Relaxed structures from a DFT study of the reaction Si-CH3 + H2 → Si-H + CH4 of one molecule with one Si-CH3 bond in organosilicate glass (SiCOH) with two methyl groups to three Si (modelled as Si27C18O45H54)

They can include metastable forms, forms that only their symmetry keeps from distorting, and reference structures, such as a clean host or a free molecule. Many lattices were held, and may come from another functional. Learned potentials proposed many of the starting structures, and made any amorphous part.

A cell of the film with the gas or its products, at a minimum along the reaction's path (18 C, 56 H, 45 O and 27 Si atoms), relaxed in r2SCAN+rVV10:
146
Lattice="12.1381 -0.1756 0.0355 -0.1779 12.2876 0.3125 0.0369 0.3095 12.2571" pbc="T T T"
O 1.09 7.271 0.221
H 10.758 5.198 0.282
C 4.331 10.571 0.529
H 9.213 3.139 0.567
H 3.882 9.571 0.583
O 1.82 11.78 0.747
C 9.746 2.205 0.757
H 9.008 1.407 0.893
H 5.347 10.516 0.93
Si 10.599 9.251 1.042
O 4.036 1.004 1.083
O 7.043 4.489 1.073
C 11.274 5.184 1.246
O 4.583 6.751 1.23
Si 5.439 1.764 1.272
H 11.903 4.292 1.265
H 8.469 10.435 1.318
O 11.584 10.53 1.297
H 8.259 8.682 1.445
Si 3.273 11.768 1.439
Si 0.12 6.882 1.473
O 6.573 0.694 1.744
H 10.282 2.321 1.705
C 8.917 9.517 1.709
O 11.25 7.954 1.757
H 10.514 5.09 2.029
O 5.373 2.949 2.385
Si 6.49 4.141 2.588
O 1.049 6.686 2.792
Si 4.916 6.752 2.804
H 8.926 9.593 2.8
O 3.124 11.412 3.018
H 11.656 -0.086 3.202
O 8.596 -0.029 3.24
O 5.745 5.435 3.215
O 5.816 8.056 3.15
O 6.366 10.624 3.179
H 8.403 2.773 3.296
O 2.143 9.016 3.39
Si 6.813 12.169 3.39
C 7.862 3.638 3.69
O 3.547 6.78 3.657
H 1.231 1.27 3.827
H 8.575 4.461 3.812
Si 2.075 7.439 3.777
H 10.873 3.118 3.943
H 11.453 3.585 3.943
H 11.089 10.527 3.887
H 1.494 2.998 4.134
Si 5.851 9.374 4.075
Si 2.922 10.245 4.106
C 11.091 11.541 4.295
O 6.266 0.485 4.393
H 2.806 1.844 4.377
H 10.832 5.984 4.369
C 1.724 1.988 4.486
O 4.366 9.703 4.624
H 7.488 3.368 4.682
H 10.755 7.704 4.773
Si 9.418 12.043 4.835
H 11.787 11.547 5.14
C 10.858 6.698 5.197
O 9.595 1.173 5.325
O 1.568 7.303 5.296
O 6.834 9.165 5.336
O 2.124 10.785 5.396
H 9.987 6.513 5.835
O 8.798 10.87 5.78
Si 5.818 0.294 5.956
H 10.045 4.159 6.102
Si 0.282 6.747 6.127
Si 1.273 1.799 6.263
O 4.055 12.297 6.305
H 5.725 2.69 6.433
O 0.615 5.2 6.52
Si 7.517 10.145 6.462
O 11.825 1.69 6.618
Si 10.217 1.794 6.7
Si 2.689 11.531 6.746
H 3.741 5.527 6.776
O 1.79 0.375 6.862
C 6.168 1.816 6.923
C 9.719 3.547 6.946
O 6.43 11.289 6.885
H 7.241 1.979 7.045
O 2.008 3.002 7.081
H 8.64 3.671 7.07
O 0.17 7.66 7.462
H 8.832 8.442 7.55
Si 1.659 4.507 7.572
C 3.216 5.479 7.736
H 10.216 3.932 7.844
H 3.677 9.553 7.779
O 9.635 0.873 7.905
H 5.72 1.732 7.919
C 8.029 9.109 7.88
H 3.011 6.504 8.063
C 2.975 10.331 8.101
H 7.194 8.493 8.224
H 2.041 9.847 8.398
H 3.889 5.02 8.471
H 8.408 9.698 8.719
O 0.845 4.416 8.98
H 9.688 6.819 8.985
H 3.392 10.825 8.985
Si 11.994 7.675 9.069
O 11.704 9.266 9.291
Si 9.476 0.365 9.428
H 6.986 11.85 9.484
H 7.099 4.165 9.566
H 10.807 5.591 9.606
C 10.561 6.657 9.626
O 1.209 7.467 9.848
C 7.705 0.183 9.893
H 7.207 1.157 9.948
O 10.029 11.203 9.865
H 2.058 1.738 10.072
H 3.329 2.967 10.191
H 6.286 7.756 10.16
O 10.204 1.434 10.405
H 8.1 5.345 10.422
Si 1.12 3.961 10.516
C 7.631 4.359 10.505
Si 11.181 10.246 10.453
C 2.38 2.63 10.623
H 8.424 3.611 10.599
H 10.275 6.933 10.646
O 0.25 11.333 11.031
O 11.819 3.35 11.171
Si 1.839 6.877 11.206
O 3.417 7.214 11.177
C 6.168 7.916 11.236
H 7.439 12.004 11.194
O 1.618 5.281 11.332
H 5.96 8.977 11.401
O 5.162 5.273 11.588
Si 10.968 2.069 11.685
H 2.573 2.346 11.661
H 7.126 7.682 11.716
O 10.574 9.345 11.672
H 4.421 11.161 11.728
Si 6.437 4.301 11.898
Si 4.823 6.845 11.889
O 5.916 2.761 12.121
O 12.023 0.987 12.28
Si 0.339 11.975 12.53

A cell of the film with the gas or its products, at a minimum along the reaction's path (18 C, 56 H, 45 O and 27 Si atoms), relaxed in r2SCAN+rVV10:
146
Lattice="12.1381 -0.1756 0.0355 -0.1779 12.2876 0.3125 0.0369 0.3095 12.2571" pbc="T T T"
H 3.861 9.898 0.323
H 9.206 3.295 0.408
H 10.889 5.043 0.398
C 4.324 10.893 0.363
C 9.681 2.331 0.601
H 8.894 1.577 0.714
O 1.766 11.987 0.695
H 5.322 10.793 0.796
O 3.909 1.284 1.017
O 7.035 4.669 0.985
Si 10.594 9.318 1.013
Si 5.339 2 1.19
O 4.509 6.922 1.163
O 11.658 10.533 1.285
Si 3.238 12.012 1.338
H -0.012 4.483 1.377
C 11.414 5.136 1.352
H 8.578 10.637 1.43
Si 0.128 6.928 1.45
H 8.233 8.905 1.543
O 6.42 0.874 1.641
H 10.201 2.406 1.561
O 11.173 7.942 1.636
C 8.973 9.678 1.777
H 10.676 5.017 2.151
O 5.337 3.178 2.31
Si 6.477 4.35 2.502
Si 4.895 6.959 2.725
O 1.079 6.912 2.763
H 9.06 9.73 2.868
O 3.178 11.586 2.901
Si 6.882 0.116 2.986
O 5.814 8.268 3.001
O 5.745 5.652 3.127
O 6.439 10.819 3.082
O 8.463 0.408 3.158
H 8.398 2.992 3.227
O 2.148 9.235 3.423
C 7.848 3.855 3.611
O 3.563 7.011 3.639
H 8.551 4.688 3.729
Si 2.08 7.651 3.776
H 10.644 11.999 3.9
Si 5.902 9.562 3.955
Si 2.993 10.47 4.043
H 0.696 0.934 4.081
H 2.237 1.794 4.164
H 0.723 2.711 4.159
Si 9.576 0.027 4.286
O 6.073 0.628 4.289
H 10.876 5.932 4.291
C 1.202 1.795 4.525
O 4.438 9.919 4.537
H 7.466 3.599 4.603
H 10.745 7.671 4.585
H 11.654 10.132 5.031
C 10.86 6.698 5.072
O 6.891 9.302 5.203
O 9.763 1.303 5.265
O 1.54 7.468 5.284
O 2.275 11.093 5.332
O 8.858 11.026 5.419
H 9.976 6.525 5.697
Si 5.885 0.459 5.911
Si 0.258 6.804 6.051
C 11.622 10.154 6.122
O 4.341 0.156 6.233
H 10.256 4.165 6.152
Si 7.649 10.316 6.246
Si 1.157 1.75 6.366
O 0.646 5.255 6.374
H 7.361 2.323 6.518
H 5.653 2.813 6.468
H 10.756 9.606 6.484
H 0.39 9.88 6.479
H 11.56 11.189 6.468
H 3.772 5.514 6.697
O 6.607 11.476 6.718
Si 10.189 1.81 6.759
C 6.344 2.016 6.764
Si 2.778 11.638 6.792
O 1.856 0.421 6.989
O 11.775 1.578 6.974
O 1.954 3.04 6.958
C 9.805 3.595 6.97
H 8.737 3.82 7.002
H 8.814 8.456 7.278
O 0.05 7.606 7.441
Si 1.645 4.55 7.456
C 3.22 5.489 7.642
H 3.734 9.552 7.623
C 8.257 9.32 7.656
O 9.371 0.883 7.82
H 6.28 1.893 7.849
H 10.261 3.946 7.903
H 3.021 6.522 7.947
C 3.002 10.275 7.999
H 7.415 8.946 8.247
H 2.064 9.746 8.187
H 8.917 9.893 8.311
H 3.865 5.037 8.405
O 0.816 4.488 8.862
Si 11.923 7.68 9.047
H 3.361 10.658 8.96
H 9.591 6.928 9.09
O 11.654 9.276 9.268
Si 9.411 0.404 9.369
H 7.059 4.375 9.474
H 10.688 5.628 9.601
H 6.984 11.71 9.606
C 10.493 6.703 9.67
O 1.162 7.483 9.779
O 10.112 11.326 9.759
H 1.986 1.763 9.896
H 3.293 2.957 9.947
H 7.137 1.002 10.108
H 6.169 8.055 10.094
O 10.126 1.576 10.237
C 7.529 12.362 10.298
C 2.357 2.648 10.427
Si 1.119 4.002 10.387
C 7.608 4.501 10.415
H 8.145 5.453 10.36
Si 11.178 10.308 10.405
H 8.346 3.697 10.48
H 10.284 6.957 10.715
O 0.286 11.329 10.999
O 11.836 3.379 11.077
Si 1.814 6.908 11.13
O 3.368 7.337 11.096
O 1.655 5.301 11.22
C 6.091 8.161 11.181
H 7.563 11.866 11.275
H 5.881 9.21 11.405
Si 10.904 2.138 11.549
H 2.593 2.365 11.456
O 5.171 5.487 11.499
H 7.067 7.913 11.614
O 10.487 9.489 11.638
H 4.461 11.562 11.59
Si 6.419 4.489 11.811
Si 4.781 7.038 11.821
O 5.84 2.971 12.037
O 11.848 0.967 12.154
O 1.085 7.577 12.408
Si 0.307 12.025 12.477

A cell of the film after the reaction, with the volatile product taken out (17 C, 52 H, 45 O and 27 Si atoms), relaxed in r2SCAN+rVV10:
141
Lattice="12.1381 -0.1756 0.0355 -0.1779 12.2876 0.3125 0.0369 0.3095 12.2571" pbc="T T T"
H 10.795 5.171 0.327
H 9.212 3.333 0.45
H 3.799 9.775 0.525
C 4.253 10.772 0.475
C 9.693 2.369 0.626
H 8.911 1.608 0.725
O 1.742 11.983 0.82
H 5.277 10.704 0.852
O 7.052 4.635 0.991
Si 10.575 9.352 1.016
O 3.983 1.202 1.053
Si 5.398 1.947 1.213
O 4.568 6.902 1.154
H 12.035 4.362 1.28
C 11.356 5.219 1.264
O 11.547 10.636 1.312
Si 0.141 6.97 1.381
H 8.444 10.501 1.383
Si 3.229 11.962 1.434
H 8.253 8.745 1.489
H 10.211 2.429 1.588
O 11.244 8.021 1.646
O 6.523 0.864 1.672
C 8.913 9.581 1.741
H 10.642 5.111 2.086
O 5.364 3.136 2.322
Si 6.503 4.31 2.511
O 1.123 6.866 2.667
Si 4.93 6.924 2.722
H 8.966 9.638 2.834
Si 6.967 0.07 3.006
O 5.828 8.238 3.035
O 3.163 11.597 3.016
O 8.574 0.205 3.146
O 5.781 5.619 3.132
O 6.386 10.801 3.119
H 8.427 2.946 3.215
O 2.181 9.191 3.339
C 7.867 3.793 3.62
O 3.581 6.954 3.607
Si 2.103 7.608 3.7
H 8.565 4.622 3.782
H 0.768 0.885 3.994
H 0.643 2.658 4.023
Si 5.883 9.532 3.993
H 2.23 1.877 4.066
Si 2.962 10.404 4.08
H 10.748 11.84 4.069
H 10.87 6.13 4.234
O 6.248 0.663 4.327
C 1.195 1.798 4.419
H 7.471 3.493 4.595
O 4.41 9.851 4.577
H 10.711 7.84 4.661
Si 9.456 12.192 4.662
C 10.849 6.834 5.072
O 1.555 7.451 5.204
O 6.89 9.291 5.231
O 9.736 1.243 5.256
O 2.169 10.914 5.384
O 8.92 10.942 5.548
H 9.975 6.597 5.689
Si 5.887 0.418 5.907
Si 0.258 6.914 6.03
H 10.271 4.166 6.071
Si 1.153 1.791 6.261
Si 7.644 10.27 6.31
O 4.147 12.336 6.329
O 0.568 5.371 6.445
H 5.639 2.781 6.451
H 3.712 5.585 6.615
Si 10.189 1.815 6.717
O 1.917 3.118 6.816
H 8.701 3.802 6.813
O 6.608 11.449 6.756
Si 2.751 11.617 6.75
O 1.889 0.484 6.887
O 11.781 1.602 6.896
C 6.192 1.941 6.886
H 7.251 2.196 6.937
C 9.774 3.6 6.864
H 8.942 8.525 7.344
Si 1.621 4.592 7.42
O 0.114 7.843 7.353
C 3.207 5.515 7.585
C 8.213 9.252 7.718
O 9.404 0.935 7.839
H 10.153 3.977 7.821
H 3.629 9.571 7.763
H 5.83 1.801 7.91
H 3.034 6.532 7.952
C 2.989 10.395 8.095
H 7.382 8.702 8.169
H 3.884 5.014 8.287
H 2.03 9.977 8.413
H 8.704 9.851 8.49
O 0.846 4.441 8.845
H 9.665 6.994 8.979
Si 11.997 7.791 8.98
H 3.453 10.86 8.971
O 11.74 9.37 9.292
Si 9.434 0.448 9.385
H 10.792 5.702 9.445
H 7.085 4.346 9.481
C 10.572 6.769 9.55
H 7.008 11.75 9.618
O 1.23 7.516 9.693
O 10.127 11.364 9.778
H 2.012 1.768 9.969
H 3.313 2.97 10.045
H 7.153 1.067 10.063
H 6.229 7.981 10.077
O 10.152 1.602 10.271
C 7.544 12.422 10.297
Si 1.13 4.018 10.388
C 7.627 4.476 10.426
H 8.157 5.433 10.374
Si 11.208 10.367 10.433
C 2.363 2.663 10.498
H 8.371 3.677 10.494
H 10.357 6.979 10.604
O 11.833 3.442 11.077
Si 1.837 6.945 11.072
O 3.4 7.34 11.094
O 0.29 11.401 11.059
O 1.663 5.342 11.177
C 6.127 8.117 11.159
H 5.896 9.17 11.347
H 7.559 11.961 11.292
H 2.568 2.393 11.537
O 5.18 5.446 11.502
Si 10.921 2.196 11.573
H 7.098 7.897 11.617
O 10.51 9.516 11.638
H 4.323 11.377 11.677
Si 6.433 4.452 11.819
Si 4.812 7.007 11.811
O 5.872 2.927 12.053
O 11.906 1.067 12.194
O 1.07 7.631 12.321
Si 0.291 12.09 12.542

A cell of the film after the reaction, with the volatile product taken out (17 C, 52 H, 45 O and 27 Si atoms), relaxed in r2SCAN+rVV10:
141
Lattice="12.1381 -0.1756 0.0355 -0.1779 12.2876 0.3125 0.0369 0.3095 12.2571" pbc="T T T"
H 10.798 5.185 0.353
H 9.207 3.34 0.457
H 3.828 9.779 0.539
C 4.279 10.778 0.497
C 9.696 2.384 0.65
H 8.922 1.616 0.758
O 1.763 11.981 0.802
H 5.298 10.714 0.888
O 7.053 4.645 1.014
Si 10.591 9.361 1.045
O 3.993 1.204 1.074
Si 5.407 1.95 1.236
O 4.546 6.9 1.19
H 12.041 4.372 1.3
C 11.362 5.229 1.289
O 11.568 10.643 1.331
Si 0.149 6.978 1.414
H 8.459 10.512 1.401
Si 3.238 11.964 1.443
H 8.272 8.758 1.537
H 10.212 2.465 1.612
O 6.536 0.869 1.693
O 11.256 8.031 1.68
C 8.932 9.599 1.773
H 10.651 5.117 2.114
O 5.372 3.139 2.345
Si 6.508 4.316 2.535
O 1.126 6.862 2.704
Si 4.925 6.925 2.754
H 8.988 9.675 2.864
Si 6.974 0.071 3.026
O 3.149 11.597 3.023
O 5.824 8.241 3.056
O 6.39 10.804 3.134
O 8.581 0.201 3.176
H 8.428 2.949 3.243
O 5.782 5.622 3.158
O 2.181 9.19 3.36
C 7.873 3.802 3.643
O 3.583 6.956 3.651
Si 2.105 7.61 3.735
H 8.574 4.629 3.798
H 0.752 0.894 4.019
Si 5.88 9.538 4.011
H 2.212 1.887 4.09
H 0.623 2.666 4.057
Si 2.958 10.41 4.093
H 10.746 11.83 4.122
O 6.251 0.665 4.344
H 10.87 6.146 4.263
C 1.179 1.805 4.448
H 7.478 3.51 4.621
O 4.407 9.865 4.59
H 10.706 7.851 4.706
Si 9.451 12.191 4.704
C 10.849 6.841 5.107
O 1.555 7.465 5.239
O 9.728 1.247 5.29
O 6.883 9.297 5.252
O 2.166 10.921 5.398
O 8.908 10.948 5.596
H 9.978 6.597 5.725
Si 5.879 0.429 5.923
H 10.258 4.166 6.067
Si 0.26 6.919 6.062
Si 1.144 1.791 6.29
Si 7.624 10.273 6.342
O 4.134 12.363 6.335
H 5.646 2.795 6.458
O 0.577 5.376 6.468
H 3.72 5.581 6.643
Si 10.183 1.825 6.749
O 1.911 3.115 6.846
H 8.704 3.818 6.847
O 6.584 11.452 6.781
Si 2.751 11.626 6.763
O 1.877 0.48 6.909
O 11.774 1.603 6.928
C 6.192 1.953 6.897
H 7.254 2.2 6.95
C 9.777 3.613 6.879
Si 1.625 4.593 7.446
O 0.112 7.843 7.388
H 8.905 8.522 7.392
C 3.219 5.502 7.614
H 10.176 4.004 7.822
C 8.17 9.249 7.754
H 3.698 9.609 7.768
O 9.395 0.956 7.876
H 5.827 1.819 7.921
H 3.056 6.516 7.995
C 3.019 10.401 8.1
H 7.327 8.698 8.182
H 3.895 4.986 8.306
H 2.076 9.939 8.402
H 8.644 9.841 8.541
O 0.848 4.451 8.87
H 9.666 6.996 9.022
Si 11.993 7.803 9.013
H 3.454 10.877 8.986
O 11.725 9.384 9.311
Si 9.422 0.461 9.419
H 7.057 4.347 9.503
H 10.798 5.709 9.49
C 10.575 6.777 9.591
O 1.23 7.544 9.729
H 6.974 11.817 9.65
O 10.085 11.357 9.807
C 7.705 0.182 10.022
H 2.029 1.789 9.992
H 7.157 1.127 10.112
H 3.325 2.996 10.09
H 6.261 7.998 10.143
O 10.171 1.595 10.307
Si 1.133 4.032 10.414
C 7.611 4.492 10.438
H 8.123 5.457 10.372
C 2.371 2.682 10.529
H 8.369 3.707 10.504
Si 11.19 10.379 10.453
H 10.362 6.99 10.645
O 11.837 3.453 11.103
Si 1.842 6.963 11.101
O 3.406 7.354 11.116
O 0.264 11.433 11.065
O 1.662 5.361 11.199
C 6.143 8.117 11.225
H 7.533 11.998 11.324
H 5.924 9.17 11.427
O 5.172 5.45 11.535
Si 10.932 2.204 11.606
H 2.564 2.408 11.569
H 7.103 7.876 11.695
O 10.52 9.519 11.668
H 4.363 11.385 11.7
Si 6.43 4.461 11.844
Si 4.809 7.012 11.847
O 5.879 2.932 12.077
O 11.922 1.087 12.239
O 1.084 7.644 12.359
Si 0.299 12.104 12.555

A cell of the film after the gas was taken out (18 C, 54 H, 45 O and 27 Si atoms), relaxed in r2SCAN+rVV10:
144
Lattice="12.1381 -0.1756 0.0355 -0.1779 12.2876 0.3125 0.0369 0.3095 12.2571" pbc="T T T"
H 10.832 5.081 0.285
C 4.459 10.551 0.513
H 9.282 3.091 0.637
H 4.009 9.552 0.573
O 1.951 11.774 0.594
C 9.857 2.182 0.828
H 5.461 10.503 0.946
O 4.145 0.993 1.027
H 9.152 1.364 1.012
Si 10.679 9.283 0.996
O 7.111 4.513 1.088
O 4.609 6.744 1.222
Si 5.538 1.76 1.259
H 11.993 4.267 1.333
C 11.336 5.137 1.254
O 11.752 10.491 1.251
Si 0.146 6.866 1.43
H 8.302 8.879 1.374
H 8.653 10.614 1.356
Si 3.367 11.762 1.364
H 10.426 2.338 1.75
O 11.252 7.928 1.67
C 9.023 9.64 1.691
O 6.666 0.702 1.773
H 10.569 5.063 2.033
O 5.431 2.952 2.361
Si 6.535 4.152 2.591
O 1.069 6.701 2.756
Si 4.94 6.755 2.796
H 9.029 9.65 2.784
O 3.137 11.421 2.935
O 5.834 8.065 3.143
O 5.771 5.439 3.213
O 6.422 10.63 3.2
O 8.642 -0.033 3.337
H 8.482 2.825 3.3
O 2.172 9.019 3.32
Si 6.866 12.175 3.43
H 11.457 11.804 3.535
O 3.566 6.783 3.641
C 7.89 3.647 3.715
Si 2.096 7.452 3.739
H 0.407 1.505 3.933
H 8.561 4.49 3.909
Si 2.931 10.262 4.031
H 2.091 2.032 4.07
Si 5.862 9.383 4.072
H 10.931 10.242 4.144
H 0.783 3.201 4.297
H 10.876 5.943 4.347
O 6.286 0.498 4.409
C 11.046 11.297 4.413
C 1.083 2.162 4.482
O 4.369 9.734 4.578
H 7.487 3.31 4.674
H 10.768 7.67 4.705
Si 9.434 11.986 4.946
C 10.882 6.678 5.157
H 11.786 11.34 5.217
O 1.579 7.337 5.257
O 2.11 10.802 5.303
O 9.732 1.124 5.405
O 6.805 9.162 5.363
H 10.01 6.494 5.793
O 4.16 0.103 5.899
Si 5.758 0.318 5.948
O 8.713 10.901 5.922
H 10.09 4.124 6.016
Si 0.306 6.761 6.093
Si 1.09 1.848 6.299
H 5.699 2.703 6.481
O 0.651 5.217 6.484
Si 7.411 10.149 6.527
Si 2.633 11.59 6.643
O 1.681 0.394 6.707
H 3.786 5.489 6.729
Si 10.145 1.825 6.818
H 8.562 3.745 6.833
C 9.644 3.593 6.861
O 6.287 11.274 6.899
O 11.749 1.733 7.001
C 6.12 1.81 6.955
O 2.007 2.998 7.005
H 7.191 1.952 7.11
O 0.186 7.666 7.431
Si 1.689 4.502 7.527
H 8.631 8.393 7.642
C 3.262 5.447 7.691
H 10.035 4.046 7.779
H 3.672 9.687 7.774
H 5.65 1.705 7.939
O 9.412 0.996 8.008
H 3.073 6.474 8.02
C 7.858 9.102 7.959
C 2.927 10.443 8.042
H 6.988 8.529 8.29
H 2.002 9.932 8.324
H 3.929 4.976 8.423
H 8.252 9.674 8.803
O 0.877 4.409 8.935
H 3.287 10.987 8.922
H 9.72 6.87 9.029
Si 12.042 7.68 9.044
O 11.76 9.272 9.262
Si 9.432 0.341 9.487
H 7.229 4.176 9.582
H 10.838 5.602 9.573
C 10.614 6.673 9.63
H 6.961 11.759 9.618
O 10.076 11.221 9.731
O 1.267 7.459 9.803
H 2.112 1.731 9.999
H 3.364 2.979 10.146
H 7.183 0.978 10.241
H 6.399 7.679 10.188
H 8.158 5.413 10.439
Si 11.214 10.285 10.383
C 7.53 12.322 10.366
O 10.193 1.349 10.502
Si 1.14 3.936 10.467
C 7.733 4.409 10.527
C 2.416 2.62 10.564
H 8.558 3.7 10.645
H 10.373 6.926 10.668
O 0.277 11.384 10.952
O 11.84 3.304 11.114
Si 1.873 6.849 11.167
O 3.456 7.163 11.157
C 6.211 7.892 11.244
O 1.625 5.258 11.29
H 5.974 8.955 11.341
H 7.523 11.75 11.301
H 2.607 2.323 11.599
O 5.224 5.249 11.598
O 10.593 9.423 11.623
Si 11.024 2.034 11.711
H 4.582 11.121 11.71
H 7.143 7.703 11.79
Si 6.527 4.313 11.907
Si 4.861 6.819 11.884
O 6.05 2.757 12.119
O 12.118 0.98 12.29
O 1.153 7.557 12.432
Si 0.443 11.973 12.465

A cell of the film with the gas or its products, at a minimum along the reaction's path (18 C, 56 H, 45 O and 27 Si atoms), relaxed in r2SCAN+rVV10:
146
Lattice="12.1381 -0.1756 0.0355 -0.1779 12.2876 0.3125 0.0369 0.3095 12.2571" pbc="T T T"
H 10.819 5.086 0.294
H 3.921 9.606 0.547
C 4.386 10.599 0.506
H 9.235 3.146 0.554
O 1.881 11.829 0.671
C 9.789 2.226 0.751
H 9.066 1.417 0.908
H 5.391 10.528 0.928
O 4.1 1.041 1.037
O 7.084 4.542 1.049
Si 10.623 9.296 0.952
Si 5.505 1.795 1.243
O 4.65 6.826 1.183
O 11.681 10.511 1.234
H 2.57 4.21 1.322
H 12.008 4.292 1.325
C 11.336 5.151 1.255
H 8.249 8.858 1.307
H 8.571 10.599 1.29
Si 0.117 6.899 1.41
Si 3.322 11.81 1.391
O 11.196 7.942 1.625
C 8.955 9.631 1.628
O 6.632 0.725 1.731
H 10.335 2.363 1.69
H 2.84 3.965 1.973
H 10.583 5.066 2.045
O 5.432 2.978 2.359
Si 6.526 4.19 2.561
O 1.04 6.776 2.739
H 8.952 9.641 2.721
Si 4.942 6.802 2.763
O 3.144 11.472 2.971
O 5.841 8.096 3.15
O 5.752 5.473 3.177
O 6.408 10.665 3.186
O 8.64 0.006 3.257
H 8.476 2.873 3.274
O 2.163 9.077 3.337
H 11.478 11.916 3.447
Si 6.858 12.21 3.389
O 3.552 6.829 3.581
C 7.896 3.709 3.676
Si 2.088 7.5 3.717
H 8.575 4.553 3.838
H 0.757 1.367 3.89
H 10.964 10.328 3.992
Si 5.866 9.418 4.07
Si 2.937 10.304 4.058
H 2.396 1.963 4.169
H 1.035 3.093 4.195
H 10.889 5.965 4.324
C 11.069 11.372 4.303
O 6.305 0.545 4.379
C 1.347 2.078 4.469
O 4.374 9.759 4.589
H 7.506 3.399 4.65
H 10.793 7.695 4.674
Si 9.454 12.036 4.852
C 10.898 6.705 5.13
H 11.803 11.39 5.114
O 1.597 7.352 5.241
O 9.747 1.177 5.309
O 2.13 10.841 5.343
O 6.823 9.209 5.352
H 10.023 6.531 5.764
O 8.76 10.94 5.833
O 4.212 0.115 5.907
Si 5.806 0.365 5.927
H 10.14 4.165 5.959
Si 0.317 6.785 6.074
Si 1.191 1.847 6.291
H 5.718 2.755 6.441
O 0.659 5.244 6.477
Si 7.473 10.203 6.486
Si 10.198 1.852 6.723
Si 2.694 11.604 6.682
O 1.768 0.417 6.802
C 9.71 3.621 6.804
H 8.628 3.777 6.802
H 3.784 5.549 6.756
O 11.803 1.739 6.871
C 6.156 1.871 6.917
O 6.367 11.339 6.878
O 2.041 3.036 7.014
H 7.227 2.028 7.059
O 0.189 7.701 7.403
Si 1.692 4.535 7.528
H 8.765 8.496 7.589
H 10.123 4.059 7.721
C 3.252 5.497 7.713
H 3.756 9.671 7.731
O 9.473 1.009 7.909
H 5.698 1.768 7.907
C 7.967 9.172 7.914
H 3.05 6.521 8.044
C 3.024 10.423 8.045
H 7.125 8.565 8.256
H 2.108 9.907 8.343
H 3.918 5.031 8.449
H 8.347 9.759 8.753
O 0.863 4.425 8.926
H 3.418 10.94 8.927
H 9.716 6.895 8.976
Si 12.036 7.719 9.015
O 11.768 9.314 9.232
Si 9.463 0.401 9.407
H 7.147 4.208 9.542
H 6.983 11.842 9.512
H 10.835 5.646 9.554
C 10.602 6.715 9.593
O 10.114 11.285 9.707
O 1.254 7.49 9.781
H 2.105 1.761 9.999
H 7.215 1.055 10.144
H 6.318 7.713 10.083
H 3.363 3.001 10.155
C 7.552 12.394 10.268
O 10.2 1.446 10.402
H 8.121 5.416 10.389
Si 11.225 10.32 10.36
Si 1.14 3.969 10.461
C 7.674 4.422 10.48
C 2.41 2.648 10.566
H 8.482 3.691 10.578
H 10.342 6.981 10.624
O 0.295 11.39 10.961
O 11.847 3.35 11.127
Si 1.858 6.892 11.149
C 6.186 7.932 11.147
O 3.435 7.227 11.15
H 5.957 8.997 11.249
H 7.53 11.819 11.201
O 1.634 5.297 11.268
H 2.592 2.351 11.602
O 5.191 5.298 11.57
H 7.142 7.742 11.648
O 10.567 9.451 11.576
Si 10.992 2.08 11.665
H 4.504 11.191 11.707
Si 4.854 6.875 11.846
Si 6.483 4.346 11.875
O 5.99 2.796 12.097
O 12.042 0.993 12.259
O 1.12 7.589 12.409
Si 0.396 11.997 12.473
